Relaxed structures from a DFT study of an O vacancy near the interface of amorphous HfO2 on amorphous InGaZnO4

They can include metastable forms and reference structures, such as a clean host or a free molecule. Learned potentials proposed many of the starting structures, and made any amorphous part.

A periodic cell (Ga40Hf80In40O319Zn40), relaxed in HSE06:
519
Lattice="11 11 0 -11 11 0 0 0 26.3517" pbc="T T T"
O -4.942 8.425 0.11
O 6.057 8.421 0.104
O -3.119 12.077 0.058
O 7.879 12.054 0.054
In -9.28 9.325 0.238
In 1.72 9.331 0.249
O 4.381 5.737 0.427
O 4.369 16.737 0.428
O -5.819 11.095 0.474
O 5.163 11.103 0.475
Ga 0.886 4.337 0.723
O -7.565 8.291 0.66
O 3.434 8.289 0.661
Ga 0.865 15.339 0.734
In -1.475 2.163 0.886
O -0.596 5.613 0.878
In -1.463 13.157 0.903
O -0.61 16.616 0.887
Zn -5.782 13.036 0.997
Zn 5.215 13.037 1.017
O 0.203 7.979 1.119
O 0.199 18.984 1.115
O -3.325 9.805 1.514
O 7.663 9.79 1.511
Zn -4.026 7.484 1.581
Zn 6.977 7.517 1.604
O -3.81 5.42 1.691
O -3.803 16.439 1.678
In -6.168 9.576 1.814
In 4.828 9.576 1.813
O -10.254 10.311 1.839
O 0.724 10.311 1.85
In -1.299 9.525 1.863
In -9.118 12.046 1.923
In 1.862 12.056 1.923
In -1.291 20.574 1.857
O 0.8 2.866 2.009
O 1.861 5.385 1.97
O 0.764 13.87 2.027
O 1.854 16.39 1.967
Zn -3.742 11.607 2.058
Zn 7.268 11.603 2.057
Ga -1.991 5.511 2.212
In 3.646 6.614 2.203
O -7.351 13.148 2.211
O 3.629 13.165 2.213
Ga -1.992 16.52 2.231
In 3.639 17.617 2.202
O -2.218 7.45 2.302
O -2.211 18.461 2.302
O -4.397 13.442 2.356
O 6.62 13.429 2.358
Ga 0.657 6.767 2.455
Ga 0.653 17.777 2.456
O -1.752 3.669 2.622
O 9.259 11.881 2.65
O -1.771 11.933 2.701
O -1.764 14.685 2.671
O -5.639 7.762 2.766
O 5.353 7.763 2.783
O -7.805 10.444 2.825
O 3.181 10.457 2.806
Zn 2.944 3.777 2.906
Zn 2.928 14.796 2.912
Zn -4.82 15.242 2.872
Zn 6.201 15.216 2.934
O 1.98 7.836 3.107
O 1.98 18.841 3.111
O -5.143 10.857 3.4
O 5.838 10.86 3.378
O 4.498 4.895 3.458
O 4.501 15.9 3.458
O -0.533 5.93 3.622
Ga -9.393 9.624 3.574
Ga 1.616 9.621 3.562
O -0.531 16.946 3.629
Zn -6.778 11.922 3.721
Zn 4.214 11.931 3.709
In 0.107 3.854 3.8
Zn -2.889 13.456 3.82
Zn 8.162 13.46 3.841
In 0.087 14.863 3.85
O -0.703 9.292 3.915
O -0.672 20.309 3.906
O -9.793 11.614 4.106
O 1.188 11.619 4.107
O -3.333 5.993 4.534
In -1.882 7.595 4.516
O -3.345 16.992 4.543
In -1.884 18.613 4.483
O 1.997 4.032 4.593
In -0.827 11.362 4.614
In 10.185 11.37 4.61
O 1.989 15.084 4.6
In -5.192 7.198 4.731
In 5.803 7.196 4.764
Ga 6.831 10.393 4.826
O 3.697 6.853 4.93
O 7.286 8.668 4.918
Ga -4.165 10.382 4.855
O 3.707 17.879 4.914
O -3.709 8.654 4.973
O 6.765 14.299 5.01
O -4.22 14.249 5.059
O -0.82 2.657 5.19
O 8.163 11.688 5.218
O -2.827 11.665 5.262
O -8.941 9.449 5.429
O 2.092 9.444 5.399
O -7.268 12.672 5.415
O 3.723 12.685 5.402
O -0.737 13.754 5.358
In 3.639 4.862 5.549
In 3.651 15.886 5.534
Ga -3.742 4.824 5.897
Ga -3.731 15.795 5.892
Zn 5.421 13.161 6.043
Ga -8.002 8.034 6.105
Ga 3.019 8.035 6.113
In -9.002 11.601 6.106
In 2.009 11.578 6.094
Zn -5.577 13.136 6.073
O -5.354 5.645 6.302
O -5.031 11.057 6.348
O 5.959 11.088 6.303
O -5.349 16.614 6.317
O -1.136 18.526 6.425
O -1.088 7.478 6.458
O -0.07 10.669 6.48
O -0.064 21.73 6.518
O 4.766 8.443 6.743
O -6.276 8.482 6.744
Zn 0.388 8.754 6.771
Zn 0.35 19.771 6.777
Ga -0.394 3.045 6.945
Ga -3.275 11.938 7.116
Ga 7.73 11.982 7.076
Ga -0.368 14.01 7.137
O 1.823 7.428 7.344
O 1.783 18.385 7.3
O 0.065 4.753 7.444
O -2.673 4.889 7.401
Ga 4.867 10.138 7.445
O -2.651 15.9 7.408
Ga -6.154 10.145 7.502
O 3.291 15.579 7.543
O 0.959 1.905 7.575
O 3.307 4.567 7.568
Ga -1.239 6.084 7.597
O 0.999 12.78 7.625
Zn -5.453 6.982 7.735
O 3.118 10.646 7.694
O -7.894 10.718 7.743
O -4.56 13.199 7.722
O 6.475 13.267 7.669
Ga -2.022 17.652 7.743
O -1.817 2.158 7.782
Zn 5.545 6.925 7.791
O -1.851 13.11 7.823
O 8.421 10.573 8.023
Zn 1.738 5.631 8.094
O -2.55 10.541 8.074
Zn 1.713 16.623 8.053
O 7.394 7.484 8.201
O 0.201 15.343 8.306
In -0.599 11.3 8.428
In 10.331 11.348 8.478
O -3.816 7.284 8.703
O 0.56 20.468 8.835
In -3.202 3.475 8.942
O 0.633 9.503 8.851
In -3.271 14.406 8.948
O 5.7 10.451 9.017
Zn 1.933 2.29 9.135
O -5.278 10.399 9.07
Zn 2.034 13.252 9.144
O -0.774 17.643 9.168
Ga 4.172 4.515 9.28
O -0.742 6.677 9.334
In -3.448 9.187 9.292
In 7.538 9.218 9.277
Ga -8.688 10.001 9.28
Ga 2.418 9.96 9.292
Ga 4.171 15.575 9.26
O 4.503 17.481 9.276
O 4.65 6.404 9.374
Zn -5.551 12.403 9.449
Zn 5.476 12.46 9.382
O -7.174 13.651 9.508
O 3.92 13.718 9.487
Ga -0.541 15.96 9.934
O -7.412 8.934 10.043
O -4.986 15.269 10.005
O 6.082 15.514 10.006
Ga -0.091 19.178 10.031
O 2.42 5.457 10.078
Ga -0.072 8.32 10.095
O 3.735 8.925 10.073
O 2.429 16.402 10.146
O 2.21 11.439 10.3
O -9.042 11.454 10.3
O -3.823 12.851 10.307
O 7.126 13.034 10.28
O 9.842 11.75 10.449
O -0.852 11.902 10.37
O -1.978 14.977 10.496
O -1.72 19.793 10.534
O -1.936 3.97 10.576
In -4.673 6.604 10.556
Ga 3.268 7.152 10.605
O -1.706 9.023 10.613
Ga 3.167 18.148 10.572
Ga -1.369 5.697 10.789
In -4.449 17.304 10.773
O 1.23 2.802 10.884
O 1.44 13.731 10.962
O 1.446 7.946 11.086
O -4.523 8.791 11.096
Ga -6.086 9.876 11.081
Ga 4.991 10.002 11.11
O 1.382 18.868 11.085
O 6.862 9.646 11.19
O -6.073 11.717 11.278
O 5.076 11.825 11.316
In 7.979 11.546 11.403
In -2.586 11.642 11.37
Zn 0.428 0.506 11.545
In -7.777 12.83 11.522
Ga 1.647 4.441 11.559
O -2.823 6.439 11.611
Zn 0.682 11.651 11.556
In 3.376 12.861 11.569
Zn 6.633 14.326 11.716
Ga 1.799 15.373 11.711
O 0.049 16.07 11.689
Zn -4.467 14.113 11.752
O 0.016 5.295 11.907
O -6.441 6.764 11.902
O 4.509 6.747 12.025
O 3.403 3.919 12.065
O 3.598 14.918 12.13
In -1.265 3.168 12.438
In -1.281 14.327 12.447
In -2.252 19.603 12.509
In -2.39 8.442 12.557
O 0.321 9.995 12.577
O 0.115 20.859 12.609
O -6.72 9.46 12.783
O 4.436 9.493 12.793
Ga 4.378 5.156 12.917
O -3.083 13.143 12.892
O 7.822 13.145 12.911
Ga 4.478 16.258 12.918
Ga 1.072 8.357 12.966
O -2.86 10.502 13.024
Ga 1.03 19.3 12.966
O -0.221 1.583 13.188
O 8.306 10.588 13.231
O -0.238 12.655 13.165
O -4.996 15.304 13.164
O 6.187 15.551 13.182
O -8.386 12.02 13.321
O 2.657 12.026 13.341
O -0.591 7.522 13.36
Zn 5.591 8.135 13.425
O 2.019 17.692 13.429
O -0.624 18.414 13.387
O 2.014 6.717 13.475
Zn -5.45 8.284 13.474
O 1.187 3.946 13.579
O 7.4 7.614 13.642
O 1.307 14.966 13.602
Zn -3.234 5.798 13.698
O -3.757 7.637 13.836
Zn -0.723 10.776 13.93
O -1.605 4.599 13.954
Zn 10.241 10.801 14.032
Hf 0.243 5.731 14.095
Zn 3.355 10.329 14.121
Zn -7.702 10.354 14.124
O -1.407 15.486 14.12
Hf 0.233 16.7 14.14
Hf 1.425 2.167 14.436
Hf 1.419 13.137 14.438
Hf -3.571 11.967 14.64
O 1.926 8.878 14.722
Hf 7.476 11.985 14.719
O 4.224 16.503 14.745
O 1.862 19.869 14.71
O 4.277 5.49 14.763
O -5.293 13.26 15.11
O 5.681 13.284 15.135
Zn -2.679 18.015 15.2
Hf 2.988 18.152 15.247
Hf 3.03 7.131 15.258
O -6.284 8.2 15.309
O 4.813 8.176 15.275
Hf -5.205 15.273 15.31
O -2.026 10.893 15.397
Hf 5.678 15.256 15.421
O -10.33 11.331 15.535
O 0.675 11.306 15.507
O 8.976 10.926 15.596
O -3.646 5.217 15.67
O -4.908 10.818 15.705
O 6.093 10.858 15.747
O -2.564 13.365 15.735
O 8.505 13.404 15.741
O 1.674 5.682 15.831
O -8.12 13.608 15.834
O -3.615 16.34 15.81
O 1.545 16.731 15.812
O 0.145 2.825 15.935
O -0.774 6.035 15.885
O 2.869 13.606 15.856
O -0.949 17.155 15.918
O -7.637 10.738 16.041
O 3.388 10.717 16.049
O 0.129 13.763 15.968
Hf -1.808 4.317 16.183
Hf -1.752 15.215 16.21
Hf -6.473 12.29 16.507
Hf 4.522 12.273 16.54
O 7.696 8.257 16.649
Hf -0.979 12.129 16.584
Hf -0.935 1.21 16.661
Hf 5.868 9.053 16.743
Hf 1.375 9.744 16.686
Hf -9.628 9.767 16.681
Hf -5.156 9.035 16.764
O -3.468 8.076 16.936
O 2.49 7.882 17.13
O -0.144 8.273 17.13
O 2.422 18.86 17.118
O -0.157 19.322 17.119
O -5.558 15.226 17.306
Hf 1.769 3.359 17.45
Hf 0.616 6.413 17.43
O 5.408 15.303 17.361
Hf 1.766 14.355 17.477
Hf 0.611 17.475 17.483
O -0.116 4.359 17.645
O -0.112 15.392 17.594
O -0.504 10.604 17.837
O -5.9 7.401 17.903
O 5.258 7.387 17.867
O 10.476 10.631 17.914
O -2.677 4.658 17.96
O -5.171 12.436 18.037
O -2.657 15.522 17.988
Hf -1.931 8.768 18.13
O 5.841 12.473 18.061
Hf -1.914 19.831 18.132
Hf -4.25 6.117 18.181
Hf -4.269 16.947 18.162
O -8.711 10.262 18.338
O 2.276 10.299 18.341
O -1.625 12.983 18.3
O -7.544 13.283 18.253
O 3.471 13.293 18.266
O -1.688 2.021 18.354
O 2.109 5.16 18.541
O -5.875 9.892 18.526
O 5.117 9.904 18.502
O 2.101 16.166 18.534
O 1.016 1.955 18.589
O -3.013 10.414 18.57
O 7.948 10.407 18.62
O 1.035 13.034 18.702
Hf -7.441 8.497 19.007
Hf 3.569 8.512 19.016
O -2.863 18.181 19.041
Hf -5.8 14.17 19.142
O -2.867 7.209 19.202
Hf 5.217 14.223 19.167
Hf -1.169 3.83 19.311
O -0.406 6.131 19.322
Hf -1.14 14.789 19.303
O -0.4 17.099 19.313
Hf -1.33 11.426 19.65
O 1.653 18.758 19.642
O -5.159 5.299 19.723
O 1.674 7.785 19.668
Hf 9.643 11.48 19.685
Hf -8.46 11.839 19.669
Hf 2.557 11.857 19.688
O -5.146 16.198 19.713
Hf -4.687 11.235 19.75
Hf 6.3 11.255 19.762
O -1.01 8.939 19.977
O -1.026 19.84 19.991
O -4.174 13.461 20.164
O 6.831 13.513 20.184
Hf 1.392 5.783 20.361
O -6.462 12.255 20.356
O 4.547 12.277 20.379
Hf 1.394 16.763 20.383
O -2.374 4.805 20.544
O -2.351 15.787 20.534
O 4.268 7.55 20.621
O -8.027 9.913 20.608
O 3.018 9.911 20.596
O -10.508 11.165 20.607
O 0.524 11.171 20.611
O 0.444 4.043 20.71
O -6.749 7.592 20.658
O 0.446 15.037 20.737
O -1.312 2.251 20.796
O -1.302 13.214 20.76
O -6.846 14.811 20.791
O 4.16 14.834 20.8
Hf -1.735 6.713 20.912
O -2.889 11.164 20.93
Hf -1.744 17.731 20.851
Hf 0.803 9.121 21.026
O 8.091 11.2 20.96
Hf 0.798 20.112 21.026
O -5.016 9.918 21.442
O 5.979 9.916 21.432
O -8.74 12.987 21.372
O 2.272 12.993 21.403
Hf 4.657 5.693 21.61
Hf 4.677 16.72 21.608
Hf -3.459 3.551 21.748
O 0.175 7.04 21.74
Hf -3.477 14.539 21.707
O 0.169 18.018 21.728
O -3.117 18.827 21.817
Hf 0.385 2.265 21.889
O -3.09 7.83 21.871
Hf 0.382 13.241 21.879
O 2.542 5.929 21.987
O 2.552 16.936 21.992
Hf -6.821 9.22 22.247
O -4.484 5.207 22.301
Hf 4.185 9.224 22.256
Hf -6.882 13.319 22.314
Hf 4.125 13.334 22.331
O -4.49 16.201 22.277
Hf -3.1 9.78 22.401
Hf 7.897 9.771 22.39
O 2.087 8.691 22.59
O -0.935 9.557 22.577
O 2.068 19.685 22.591
O -0.941 20.552 22.562
O -6.967 11.217 22.834
O 4.036 11.22 22.845
O -2.038 5.642 22.864
O -4.848 13.424 22.867
O 6.161 13.431 22.885
O -2.038 16.671 22.852
O -5.91 7.386 23.086
O 5.079 7.386 23.073
O 4.143 4.28 23.212
O -2.312 13.919 23.24
O 4.148 15.287 23.221
O -2.301 2.912 23.281
Hf 1.539 6.969 23.448
O 0.593 0.828 23.45
O 0.4 3.407 23.534
O 0.597 11.823 23.458
O 0.387 14.393 23.531
Hf -3.745 17.721 23.535
Hf 1.528 17.964 23.45
Hf -3.743 6.724 23.565
O -2.494 11.118 24.019
O 8.503 11.109 24.014
O -3.747 8.764 24.119
O 7.256 8.756 24.1
O -7.756 13.1 24.281
O 3.25 13.111 24.299
Hf -1.321 15.435 24.331
Hf -1.317 4.433 24.364
Hf -0.606 10.421 24.374
Hf 10.392 10.42 24.366
O -7.037 9.266 24.492
O 3.967 9.267 24.497
O 0.103 6.031 24.59
O -4.886 11.321 24.578
O 6.113 11.314 24.581
Hf -3.704 13.011 24.572
Hf 7.301 12.998 24.585
O 0.095 17.027 24.594
O 2.962 6.348 24.693
O 2.956 17.35 24.695
O -5.098 5.859 24.897
O 0.625 8.641 24.892
Hf -6.882 11.237 24.863
Hf 4.114 11.239 24.875
O -5.107 16.856 24.872
O 0.616 19.636 24.887
Hf 1.198 2.059 25.007
Hf 1.188 13.068 25.009
Hf 3.999 4.37 25.177
Hf 3.982 15.368 25.184
O -2.49 6.339 25.256
Hf -6.414 7.431 25.318
Hf 4.587 7.432 25.314
O -2.507 17.347 25.251
O -2.764 3.6 25.628
O -2.774 14.618 25.585
O -5.45 14.08 25.729
O 5.548 14.089 25.748
Hf -3.72 10.036 25.784
Hf 7.281 10.025 25.778
O -0.217 0.808 25.912
O -0.256 3.339 25.944
Hf -0.834 7.282 25.856
O -1.695 9.245 25.884
O -0.217 11.814 25.924
O -0.274 14.346 25.945
Hf -0.846 18.279 25.861
O -1.697 20.247 25.88
O 2.262 3.69 25.999
O 2.244 14.693 26.008
O -8.627 11.383 26.111
O 2.365 11.383 26.117
Zn -4.132 15.856 26.224
Zn -4.172 4.805 26.252
